Relaxed point defects in CuAlP2Se6 (R3)

Each is one defect in a periodic cell, named by the atoms that it adds and removes. Nearby atoms may have rearranged, and its site needn't be the most stable one. Unless it was free, the lattice is the bulk crystal's, which may come from another functional.

One interstitial H atom (Al5Cu5HP10Se30, charge +1), relaxed in r2SCAN+rVV10:
51
Lattice="0 -7.2762 -6.7095 9.4521 -5.4572 0 -3.1507 -9.0953 6.7095" pbc="T T T"
P 0.034 -7.283 -5.641
Cu 3.168 -9.085 -5.34
Se 5.28 -12.526 -5.091
Se 1.887 -10.998 -5.072
Se 8.607 -14.683 -5.003
Se 8.245 -11 -4.98
Se 5.465 -9.232 -5.04
Se 2.148 -7.036 -5.023
Se 4.158 -7.32 -1.763
Se 7.325 -16.288 -1.716
Se 4.279 -14.566 -1.711
Se 1.017 -12.784 -1.729
Se 7.299 -12.801 -1.734
Se 4.161 -10.832 -1.73
Se 1.133 -9.089 -1.696
Se 7.404 -9.096 -1.699
Se 0.958 -5.336 -1.744
P 3.154 -16.376 -1.183
P 0.004 -10.91 -1.187
P 6.29 -10.928 -1.19
P 3.05 -5.539 -1.193
Al 6.308 -14.551 -0.193
Al 0.022 -14.53 -0.191
Al 3.157 -9.12 -0.188
Al -0.064 -3.623 -0.146
P 3.173 -16.367 1.023
P 0.013 -10.9 1.019
P 6.299 -10.921 1.015
P 3.153 -5.449 1.015
Cu 3.175 -12.724 1.149
Cu 6.335 -18.186 1.204
Cu 0.019 -7.282 1.209
Cu 6.337 -7.282 1.163
Se 1.911 -14.632 1.637
Se 5.05 -9.179 1.641
Se 2.305 -7.406 1.644
Se 5.288 -16.156 1.653
Se -0.832 -12.855 1.66
Se 5.449 -12.869 1.661
Se 2.134 -10.698 1.65
Se -1.255 -9.183 1.663
Se -1.033 -5.251 1.652
Se 1.235 -12.849 4.886
Se -2.224 -10.987 4.983
Se 4.153 -10.996 4.991
Se 1.02 -9.014 4.997
Se -2.025 -7.257 5.03
Se 4.173 -14.51 5.085
H 0.228 -11.847 5.388
P 6.32 -14.524 5.57
Al 3.283 -12.697 6.63

One interstitial H atom (Al5Cu5HP10Se30, charge -1), loosely relaxed in r2SCAN+rVV10:
51
Lattice="0 -7.2762 -6.7095 9.4521 -5.4572 0 -3.1507 -9.0953 6.7095" pbc="T T T"
P 0.007 -7.273 -5.63
Cu 3.135 -9.096 -5.536
Se 8.607 -14.699 -5.022
Se 5.284 -12.579 -5.047
Se 1.896 -11.023 -5.036
Se 8.192 -11.016 -4.986
Se 5.392 -9.357 -5.013
Se 2.122 -7.068 -4.999
Se 7.323 -16.249 -1.752
Se 0.988 -12.793 -1.743
Se 7.296 -12.803 -1.68
Se 4.166 -10.85 -1.667
Se 1.145 -9.097 -1.707
Se 7.422 -9.1 -1.656
Se 4.143 -7.349 -1.695
Se 1.017 -5.371 -1.699
Se 4.228 -14.572 -1.564
P -0.004 -10.909 -1.206
P 3.15 -5.456 -1.168
P 6.299 -10.927 -1.143
P 3.144 -16.369 -0.813
Al 0.038 -14.567 -0.162
Al 6.262 -14.576 -0.156
Al 3.142 -9.111 -0.157
Al 0.01 -3.637 -0.157
Cu 6.252 -18.227 1.015
P -0.003 -10.913 1.001
P 3.166 -5.473 1.039
Cu 3.2 -12.729 1.115
P 6.305 -10.924 1.064
Cu 0.047 -7.265 1.151
Cu 6.332 -7.323 1.155
P 3.153 -16.355 1.621
Se -0.918 -12.831 1.625
Se 2.119 -10.714 1.649
Se 5.416 -16.141 1.663
Se 1.798 -14.51 1.676
Se 5.457 -12.866 1.712
Se -1.21 -9.161 1.651
Se 5.045 -9.196 1.697
Se 2.31 -7.425 1.68
Se -1.016 -5.255 1.668
H 3.158 -16.358 3.025
Se 1.108 -12.727 5.038
Se 4.165 -14.464 5.053
Se -2.141 -10.961 5.05
Se 1.06 -9.043 5.126
Se -2.031 -7.269 5.066
Se 4.161 -10.93 5.155
P 6.296 -14.541 5.581
Al 3.139 -12.691 6.574

One interstitial H atom (Al5Cu5HP10Se30, atomic moments summing to 0.7 μB), relaxed in r2SCAN+rVV10:
51
Lattice="0 -7.2762 -6.7095 9.4521 -5.4572 0 -3.1507 -9.0953 6.7095" pbc="T T T"
P 0.025 -7.305 -5.661
Cu 3.187 -9.09 -5.392
Se 5.252 -12.526 -5.204
Se 8.589 -14.696 -5.018
Se 8.236 -11.019 -5.01
Se 5.483 -9.227 -5.01
Se 2.137 -7.053 -5.015
Se 7.204 -12.783 -1.76
Se 1.164 -9.174 -1.768
Se 4.041 -7.404 -1.779
Se 7.308 -16.268 -1.704
Se 0.972 -12.831 -1.727
Se 4.118 -10.863 -1.66
Se 4.403 -18.164 -1.566
Se 4.293 -14.518 -1.631
Se 7.298 -9.035 -1.604
Se 0.657 -5.731 -1.431
P 2.911 -5.55 -1.388
P -0.008 -10.934 -1.202
P 3.222 -16.355 -1.112
P 6.24 -10.903 -1.136
Al 3.124 -9.088 -0.155
Al 0.03 -14.558 -0.149
Al 6.326 -14.538 -0.134
Al -0.093 -3.686 -0.141
Cu 0.092 -7.135 0.694
P 3.148 -5.467 0.819
P 0.005 -10.881 1.001
P 3.185 -16.348 1.095
Cu 3.168 -12.721 1.145
P 6.278 -10.904 1.077
Cu 6.324 -7.294 1.089
Cu 6.297 -18.173 1.172
Se 2.123 -10.692 1.642
Se -1.152 -9.062 1.562
Se 2.303 -7.359 1.635
Se 1.914 -3.746 1.558
Se 5.304 -16.137 1.733
Se 1.901 -14.616 1.695
Se 5.432 -12.857 1.708
Se -0.865 -12.831 1.664
Se 5.02 -9.156 1.684
Se -1.078 -5.277 1.735
Se 1.462 -12.581 4.864
Se 4.201 -14.508 5.038
Se -2.179 -11.055 4.996
Se 1.091 -9.004 5.025
Se -1.966 -7.352 5.007
P 6.331 -14.6 5.546
H 0.443 -11.82 5.642
Al 3.28 -12.673 6.562
